Relaxed surfaces of TaNb3S8 (P-6m2)

Miller indices refer to the conventional cell with roughly a = 3.3 Å, c = 24.2 Å. A slab's termination, or an adsorbate's site, needn't be the most stable one. Unless it was free, the lattice is the bulk crystal's, which may come from another functional.

A (0001) slab (3 Nb, 8 S and 1 Ta atoms), relaxed in r2SCAN+rVV10 with the first 6 atoms held:
12
Lattice="3.3349 0 0 -1.6674 2.8881 0 0 0 36.4866" pbc="T T F"
S 0 1.925 13.613
Nb 1.667 0.963 15.168
S 0 1.925 16.721
S 1.667 0.963 19.77
Nb 0 1.925 21.325
S 1.667 0.963 22.879
S 1.667 0.963 7.444
Ta 0 1.925 8.997
S 1.667 0.963 10.544
S 0 1.925 25.926
Nb 1.667 0.963 27.477
S 0 1.925 29.035
